Relaxed structures: amorphous As45Si16Se39

A learned potential made each cell by melting and quenching, and DFT then relaxed it at 0 K.

A cell of the glass, with its volume free (As44Se38Si16), relaxed in r2SCAN+rVV10:
98
Lattice="14.1553 0 0 0 14.1553 0 0 0 14.1553" pbc="T T T"
Se 12.54 5.023 0.088
Se 11.043 1.527 0.22
As 4.272 1.577 0.442
Se 6.443 10.985 0.445
As 9.484 3.314 0.596
As 4.568 5.065 1.047
As 1.188 3.743 1.108
As 7.447 1.939 1.21
Se 4.409 8.341 1.602
Se 12.355 11.034 1.671
Se 7.674 6.374 1.756
Se 11.239 7.508 1.766
Se 0.544 7.606 1.838
As 4.392 10.773 1.773
As 14.034 14.014 2.137
As 3.433 3.157 2.166
Si 0.805 5.482 2.729
Se 10.147 3.718 2.858
Si 9.252 7.585 2.871
Si 2.544 7.91 2.872
Si 11.275 9.48 2.893
Se 2.084 0.383 3.068
Se 8.147 0.573 3.115
Se 8.973 9.824 3.101
Se 13.044 1.715 3.366
Si 8.352 4.961 3.429
As 13.475 12.065 3.637
Se 2.736 5.895 3.933
Se 5.551 11.216 3.916
Se 13.072 5.259 4.043
Se 6.432 3.877 4.062
Se 2.254 9.646 4.314
As 11.3 12.926 4.345
Si 0.726 1.347 4.654
Si 7.054 1.761 4.699
Se 9.251 6.459 4.905
Se 5.576 7.57 4.85
Se 12.135 9.19 4.992
Si 4.438 9.573 5.029
Se 5.05 0.881 5.403
Se 1.644 3.167 5.735
As 10.685 10.955 5.783
Si 13.885 4.444 6.003
Se 0.42 13.735 6.084
As 12.195 13.924 6.503
Se 8.209 1.58 6.703
Se 12.12 3.209 6.731
Si 5.129 7.52 7.082
Si 6.315 0.362 7.234
Se 0.097 6.38 7.175
Se 4.3 9.624 7.343
Se 6.762 12.308 7.43
As 7.749 4.813 7.511
As 12.195 11.722 7.631
As 5.417 4.002 7.852
Se 3.864 5.852 7.979
As 8.49 9.1 8.079
As 7.139 7.099 8.263
As 10.787 8.317 8.504
Se 10.178 12.34 8.82
As 12.573 2.909 9.137
As 13.026 0.467 9.229
Se 5.326 0.741 9.246
As 10.439 5.945 9.199
As 0.801 3.441 9.421
Si 0.172 5.729 9.399
As 5.454 12.467 9.472
As 0.053 9.016 9.562
As 1.66 10.862 9.58
As 7.004 4.053 9.778
As 1.658 7.293 10.425
As 9.381 9.143 10.391
Si 11.084 13.791 10.364
As 0.939 0.237 10.504
As 6.754 6.413 10.577
Se 9.577 1.341 10.726
As 12.376 6.203 10.715
As 14.111 12.123 10.735
As 9.123 6.755 11.16
Se 7.175 12.136 11.176
Se 4.842 9.277 11.462
Si 2.822 10.395 11.607
As 12.853 9.232 11.705
As 0.363 3.622 11.853
As 3.448 4.058 12.05
As 12.082 4.139 12.164
Se 3.615 12.423 12.433
Se 10.983 12.782 12.434
As 3.072 1.676 12.452
Si 5.554 11.196 12.508
As 0.402 7.563 12.61
As 0.627 1.316 12.697
Si 9.718 0.493 12.86
As 13.963 11.103 12.969
As 5.493 3.481 13.505
As 1.668 9.579 13.45
Se 7.566 0.315 13.625
As 2.445 5.404 13.871

A cell of the glass, with its volume free (As46Se40Si16), relaxed in r2SCAN+rVV10:
102
Lattice="14.2099 0 0 0 14.2099 0 0 0 14.2099" pbc="T T T"
Se 11.675 9.108 0.204
Se 10.875 2.866 0.261
As 0.007 11.464 0.316
Si 11.576 0.689 0.383
Se 9.923 13.328 0.645
As 3.995 0.468 0.81
Se 1.975 5.943 0.954
Se 8.855 6.624 1.066
As 3.897 2.897 1.282
As 13.877 9.203 1.298
As 2.143 11.891 1.434
As 6.362 0.386 1.655
Si 10.351 8.203 1.831
As 6.292 2.909 1.898
As 3.064 9.582 1.873
Se 12.662 0.322 2.344
As 11.363 12.435 2.426
As 12.642 5.314 2.48
Se 9.06 9.983 2.494
Se 5.392 6.838 2.739
Se 5.079 10.626 2.735
As 9.276 3.674 3.001
Si 7.687 6.753 3.048
Se 0.776 2.911 3.301
As 11.764 7.396 3.552
As 13.531 10.105 3.64
As 3.165 2.755 3.682
As 1.406 11.561 3.767
Se 9.093 1.453 3.922
As 0.52 5.262 3.871
Si 5.724 8.782 3.909
As 3.392 0.264 3.99
As 11.438 3.988 4.183
As 8.092 8.751 4.341
As 0.96 13.959 4.376
As 10.009 12.891 4.532
As 8.186 5.13 4.635
Se 1.006 8.564 4.679
As 10.454 6.04 5.213
As 12.186 13.021 5.634
Se 4.675 8.264 5.865
As 3.361 11.675 5.949
As 13.569 5.172 6.101
Si 9.663 1.403 6.161
As 10.664 11.105 6.157
Se 6.836 11.294 6.413
Se 5.698 3.177 6.543
As 3.842 14.091 6.466
Se 12.48 8.75 6.647
As 0.293 7.428 6.72
Se 2.853 5.267 6.836
As 1.106 3.593 6.901
As 1.381 14.171 6.856
Se 7.861 0.263 7.044
Se 11.696 0.745 6.981
Se 9.441 3.385 7.301
As 4.866 10.236 7.283
As 1.364 11.756 7.451
Si 7.432 2.369 7.791
Si 4.336 4.107 8.125
Se 9.664 6.634 8.41
As 9.953 11.941 8.406
Si 11.437 8.119 8.543
Si 7.687 11.216 8.529
Se 5.368 5.772 9.261
As 7.341 8.971 9.342
Se 3.228 2.564 9.4
As 1.09 3.764 9.392
As 2.795 11.681 9.478
Se 1.89 9.433 9.66
Se 13.9 1.838 9.806
As 11.009 10.121 9.752
Se 12.767 6.854 9.922
Se 6.59 12.739 9.88
Se 6.895 2.235 9.99
Se 13.469 12.116 10.123
Si 10.635 6.155 10.427
As 6.854 4.547 10.735
Se 5.558 9.322 10.916
Si 9.108 9.305 10.917
As 14.071 9.943 10.932
Se 10.456 3.951 10.964
As 1.34 12.911 11.104
Si 6.457 11.278 11.634
Se 2.241 6.208 11.718
Si 13.608 2.141 12.056
Se 9.579 7.354 12.06
As 5.266 3.871 12.523
Se 8.541 10.823 12.53
Si 12 3.712 12.65
As 1.471 10.9 12.558
Se 12.737 0.126 12.689
As 4.902 0.336 12.67
Se 13.016 5.696 13.136
Se 1.286 2.765 13.221
Se 5.077 12.157 13.232
Si 1.013 5.056 13.272
As 7.204 0.67 13.499
Se 5.567 6.035 13.528
Si 3.428 6.802 13.605
As 7.261 3.153 13.819
Se 3.947 8.995 13.89

A cell of the glass, with its volume free (As44Se38Si16), relaxed in r2SCAN+rVV10:
98
Lattice="13.9953 0 0 0 13.9953 0 0 0 13.9953" pbc="T T T"
Se 10.907 2.619 0.111
Si 12.451 10.511 0.146
Se 8.166 0.198 0.153
As 3.774 8.551 0.156
As 13.647 0.076 0.307
As 11.582 12.728 0.378
Se 11.424 6.434 0.683
As 5.428 2.838 0.776
As 3.953 4.85 1.081
Se 0.793 7.119 1.485
Si 7.008 8.309 1.627
As 9.114 9.402 2.039
Si 12.66 7.614 2.204
Se 4.883 8.946 2.28
Se 2.34 1.135 2.381
Se 12.51 9.887 2.363
Se 7.473 6.254 2.498
As 0.43 13.683 2.661
Se 8.914 11.611 2.942
Se 13.401 3.386 3.145
Se 5.848 3.038 3.17
As 5.261 5.393 3.175
As 10.965 0.315 3.633
As 11.329 4.571 3.726
As 5.928 13.32 3.828
Se 9.268 1.995 3.866
Si 3.59 13.907 3.877
Si 13.118 1.291 3.975
Se 11.994 6.874 4.24
Se 2.631 11.939 4.475
Se 1.541 5.724 4.605
As 5.075 11.114 4.761
Si 8.978 10.815 5.094
As 2.283 3.436 5.243
Se 7.278 9.441 5.399
As 11.075 9.72 5.422
Se 7.772 4.566 5.649
As 12.616 11.649 5.663
Si 10.999 13.367 5.81
As 3.444 0.941 5.953
As 5.737 0.313 6.131
As 9.376 2.78 6.145
Se 11.365 4.171 6.081
As 13.963 0.783 6.231
As 4.161 4.595 6.341
Se 3.025 8.611 6.296
As 0.603 8.983 6.265
Si 2.644 6.38 6.491
Se 8.943 12.683 6.498
As 13.573 6.773 7.017
Si 5.134 12.071 6.98
As 0.664 3.036 7.111
Se 11.783 0.874 7.348
Si 7.195 4.655 7.845
As 10.709 9.591 7.865
Se 6.047 6.609 8.075
As 12.422 11.41 8.153
Se 3.172 11.959 8.154
Se 1.449 6.118 8.436
Se 6.568 11.158 8.518
Se 6.125 2.724 8.592
As 0.254 9.731 8.626
As 2.285 1.968 8.687
As 3.956 3.82 8.659
As 12.423 8.056 8.84
Se 9.139 4.809 8.991
Se 12.523 4.002 9.463
Si 4.721 11.565 9.795
As 6.498 7.212 10.39
As 13.201 2.022 10.73
As 1.435 3.184 10.726
Se 5.217 13.541 10.858
Se 8.904 1.638 10.996
Se 4.106 9.734 10.996
Se 11.169 10.901 11.008
Se 1.296 13.149 10.993
As 8.184 5.477 11.078
As 11.78 5.405 11.294
As 4.69 5.783 11.431
As 6.354 3.852 11.583
Se 13.706 6.838 11.787
Si 3.233 13.943 11.918
As 11.27 13.115 11.963
As 8.767 13.347 11.953
Se 3.04 2.193 12.307
Si 12.425 3.402 12.551
As 10.922 9.27 12.758
As 5.382 10.077 13.053
Si 8.803 2.198 13.212
As 7.335 8.486 13.226
Se 0.529 10.283 13.22
Si 1.078 12.486 13.212
As 5.146 6.523 13.724
As 8.934 10.352 13.754
Se 0.23 3.866 13.869
As 7.4 4.056 13.856
Si 13.581 6.044 13.894
Se 3.26 12.715 13.858

A cell of the glass, with its volume free (As46Se40Si16), relaxed in r2SCAN+rVV10:
102
Lattice="14.262 0 0 0 14.262 0 0 0 14.262" pbc="T T T"
Se 1.971 10.715 0.445
Se 1.191 1.093 0.486
As 10.176 13.177 0.675
As 2.725 5.974 0.891
Se 11.812 1.974 0.966
As 13.114 9.941 1.206
Se 5.139 11.783 1.63
As 5.303 8.306 1.937
As 13.451 12.325 1.994
As 2.779 12.37 2.031
As 10.767 9.954 2.072
As 4.863 5.865 2.191
Se 7.72 8.265 2.191
Se 0.343 4.194 2.251
Se 1.969 7.679 2.488
Si 0.638 1.94 2.582
Se 11.324 5.937 2.94
As 11.082 12.31 2.858
As 12.787 0.929 2.984
Se 6.835 0.414 3.636
Si 5.937 12.543 3.584
Si 12.93 4.511 3.76
As 2.391 1.065 3.992
As 3.462 6.59 4.138
As 2.629 11.05 4.199
Se 7.877 11.445 4.164
As 3.632 3.214 4.252
Si 7.311 7.469 4.31
As 5.092 8.48 4.423
As 12.627 9.154 4.379
Se 7.534 5.164 4.489
Se 12.088 2.547 4.567
Si 11.758 6.968 4.974
Se 0.851 12.427 5.194
Se 4.35 12.433 5.208
Si 8.082 13.512 5.183
Se 13.513 5.655 5.639
As 8.985 8.591 5.566
Se 0.478 8.824 5.643
Se 10.191 14.151 5.671
As 1.811 3.796 5.795
As 9.466 4.617 5.839
As 5.251 2.502 5.979
Se 11.834 10.645 6.134
As 1.576 1.428 6.349
Si 14.088 10.836 6.513
As 10.175 6.841 6.741
Se 5.11 4.726 6.959
Se 3.776 1.122 7.313
Se 7.143 13.642 7.276
As 7.651 9.599 7.422
As 2.387 6.87 7.516
Si 9.296 0 7.809
Se 8.386 3.788 7.886
As 2.939 4.492 7.92
Se 11.975 2.28 8.044
Se 3.414 10.081 8.053
Se 6.407 7.703 8.317
As 0.094 6.796 8.529
Si 9.809 2.119 8.632
Se 14.135 11.173 8.75
Se 9.392 9.278 9.088
As 2.215 11.842 9.122
As 10.436 12.679 9.175
As 12.041 4.501 9.308
Se 0.173 4.542 9.404
As 3.209 8.111 9.519
Si 7.868 7.885 10.047
As 5.006 13.16 10.06
As 0.835 8.255 10.414
Se 11.985 7.16 10.54
As 7.199 14.186 10.637
Se 8.663 5.86 10.716
As 9.655 1.981 11.033
Se 6.247 3.315 10.976
As 8.834 12.371 11.021
As 3.536 0.599 11.171
As 10.731 13.997 11.229
Si 11.705 3.184 11.31
As 2.526 10.732 11.343
Se 13.607 1.869 11.706
Se 4.331 6 11.718
As 4.771 11.656 12.014
Se 7.134 8.694 12.075
As 1.187 6.522 12.167
Si 5.276 1.727 12.31
Si 11.929 6.59 12.654
Si 8.363 6.874 12.731
Si 5.666 4.548 12.81
As 1.409 12.302 12.916
Se 6.851 0.22 13.01
Se 11.246 4.44 13.147
As 12.298 10.701 13.161
As 3.578 13.464 13.24
As 3.215 7.531 13.265
Si 13.349 1.076 13.82
Se 13.796 7.263 13.827
Se 10.232 7.573 13.908
Se 4.61 2.971 14.117
As 9.958 10.797 14.065
As 12.483 13.031 14.092
Se 7.303 5.421 14.155

A cell of the glass, with its volume free (As44Se38Si16), relaxed in r2SCAN+rVV10:
98
Lattice="14.0689 0 0 0 14.0689 0 0 0 14.0689" pbc="T T T"
As 1.884 7.268 0.13
Si 6.086 0.15 0.246
As 4.338 7.604 0.279
Se 7.591 4.803 0.474
Se 8.371 14.059 0.519
As 9.748 3.676 0.603
As 2.717 13.064 0.619
As 2.386 10.572 0.84
Se 2.009 5.125 1.247
Si 4.829 12.93 1.717
Si 8.967 1.759 1.8
As 5.736 10.729 1.775
Si 12.001 8.566 1.937
Se 13.103 10.568 2.106
Se 9.752 8.644 2.374
As 0.261 2.037 2.533
Se 10.515 4.713 2.644
Se 10.929 0.958 2.703
Se 6.316 7.191 2.737
As 3.968 7.717 2.719
As 3.644 10.201 3.003
Se 2.596 2.344 3.063
Se 13.158 6.975 3.103
Se 7.311 2.416 3.237
Se 0.383 13.795 3.189
Si 11.163 2.887 3.913
As 4.761 13.911 3.917
As 2.416 0.392 4.463
Se 13.324 3.094 4.577
As 0.185 8.538 4.594
Si 9.8 9.151 4.594
Se 8.649 13.24 4.837
As 7.028 7.284 5.02
Si 8.233 1.418 5.091
Se 2.09 5.498 5.076
Se 7.655 9.651 5.12
Se 11.227 10.869 5.07
Se 5.063 12.164 5.567
Se 5.26 4.02 5.784
Se 9.948 2.705 5.859
Se 10.657 7.485 5.935
Si 12.315 9.063 5.935
Se 4.918 7.899 6.009
Se 0.981 11.625 6.041
Si 3.987 5.825 6.297
As 0.563 6.839 6.395
Si 6.985 13.102 6.411
Se 6.775 1.292 6.844
As 1.929 2.364 6.813
Se 2.203 8.242 7.555
Si 0.901 10.072 7.738
As 4.162 3.164 7.8
As 0.508 3.998 7.983
Si 0.78 12.871 7.999
Se 12.561 13.078 8.025
Se 12.872 9.236 8.149
As 9.148 10.551 8.12
As 12.351 2.853 8.259
Se 2.259 0.484 8.363
Se 3.615 5.413 8.516
Se 7.446 12.256 8.483
As 7.258 9.107 8.769
As 7.931 6.74 8.919
As 11.687 5.034 9.237
Se 10.085 0.589 9.481
Se 1.681 11.331 9.454
As 8.287 3.365 9.7
Si 11.473 12.941 10.104
As 13.368 1.712 10.195
As 10.466 10.682 10.246
As 1.07 3.408 10.281
As 6.083 0.457 10.674
As 6.171 6.562 10.703
As 9.628 7.002 10.695
As 6.172 4.103 10.782
Si 13.471 5.019 10.844
Se 0.426 7.049 10.841
As 10.037 4.541 11.035
As 8.449 1.403 11.238
As 6.987 9.605 11.208
Se 8.656 11.22 11.748
As 4.062 1.525 11.818
As 2.264 6.07 12.062
Si 12.704 12.929 12.2
As 12.17 2.206 12.323
As 7.826 7.551 12.308
Se 0.011 11.071 12.346
As 3.513 13.161 12.303
As 5.949 12.79 12.415
As 6.94 3.172 12.931
Se 13.874 0.609 13.126
As 13.004 4.426 13.122
As 1.388 4.006 13.228
Se 11.925 8.35 13.718
Se 11.1 12.267 13.708
As 4.51 10.028 13.77
As 4.95 2.243 14.004
Si 12.567 10.537 13.957

A cell of the glass, with its volume free (As46Se40Si16), relaxed in r2SCAN+rVV10:
102
Lattice="14.3018 0 0 0 14.3018 0 0 0 14.3018" pbc="T T T"
Se 11.628 8.033 0.149
Si 13.516 9.349 0.227
As 11.099 14.088 0.489
Se 13.869 4.88 0.577
As 1.314 1.018 0.743
Si 3.349 12.366 1.042
Se 5.396 13.381 0.96
Se 9.13 4.38 1.123
As 3.265 2.494 1.295
As 13.393 11.461 1.303
Si 13.009 6.799 1.488
Se 0.456 8.219 1.774
Se 3.44 10.26 1.901
As 5.828 9.842 1.962
As 11.074 11.236 2.204
As 7.659 2.867 2.311
Se 1.902 13.605 2.327
Se 12.008 2.297 2.399
As 5.786 4.522 2.353
Si 13.299 4.147 2.676
Se 7.098 6.377 3.291
Se 3.372 6.914 3.29
Se 12.151 5.991 3.43
Si 5.434 7.917 3.356
As 11.69 13.319 3.506
Se 11.701 9.499 3.743
As 5.154 1.418 4.128
Se 0.758 4.02 4.157
As 4.572 3.809 4.424
Se 7.796 13.043 4.485
As 8.354 3.557 4.572
As 1.002 1.705 4.891
Se 13.431 12.381 4.914
As 10.113 1.946 5.171
Se 1.357 9.455 5.16
Si 9.85 13.81 5.154
Si 3.178 8.078 5.259
Se 5.288 8.98 5.39
As 10.006 10.022 5.369
Se 2.726 12.914 5.509
As 12.999 1.635 5.708
As 6.375 2.827 5.77
Si 3.861 0.59 5.984
Se 9.905 7.721 6.002
As 6.211 12.491 6.289
Si 12.826 13.772 6.612
Se 2.41 2.182 6.798
As 11.603 10.825 7.12
Se 2.725 7.008 7.211
As 3.528 11.43 7.304
As 10.625 13.14 7.304
Si 1.219 8.755 7.352
As 5.511 0.208 7.658
As 10.147 2.283 7.664
As 12.611 2.88 7.779
As 9.02 4.5 7.793
Se 7.477 11.264 7.922
Se 13.543 7.817 7.982
As 9.104 8.012 8.247
Se 14.163 13.54 8.455
Se 1.688 10.567 8.655
As 3.692 13.334 8.874
As 10.528 6.101 8.989
As 5.873 4.54 9.056
As 10.503 9.924 9.137
Si 13.379 1.202 9.339
Si 6.945 12.256 9.919
As 8.078 3.861 9.992
As 12.427 8.635 10.007
Se 7.821 0.061 10.119
Se 0.961 2.157 10.161
Se 4.35 3.159 10.32
Se 5.79 8.467 10.25
As 11.202 12.797 10.461
Si 5.312 6.267 10.592
Se 4.814 12.156 10.639
As 12.137 4.131 10.793
Se 3.029 6.461 10.819
Se 14.025 5.573 11.036
As 9.04 5.939 11.01
As 13.733 10.548 11.014
Se 11.878 0.743 11.071
Se 8.031 11.083 11.53
Si 9.122 13.099 11.517
As 3.876 8.54 11.753
As 14.199 3.381 11.969
As 11.776 11.287 12.367
Si 4.91 3.684 12.514
As 10.767 5.063 12.613
As 6.232 5.665 12.704
Se 0.531 9.166 12.68
As 2.506 0.281 12.936
Se 6.213 1.963 13.289
Se 2.422 12.23 13.268
As 9.735 3.014 13.559
Se 2.891 3.829 13.594
As 13.007 12.971 13.659
Se 9 13.751 13.699
As 4.704 7.286 13.788
Se 6.405 8.944 14.133
Si 4.442 0.896 14.248
As 11.985 2.08 14.298
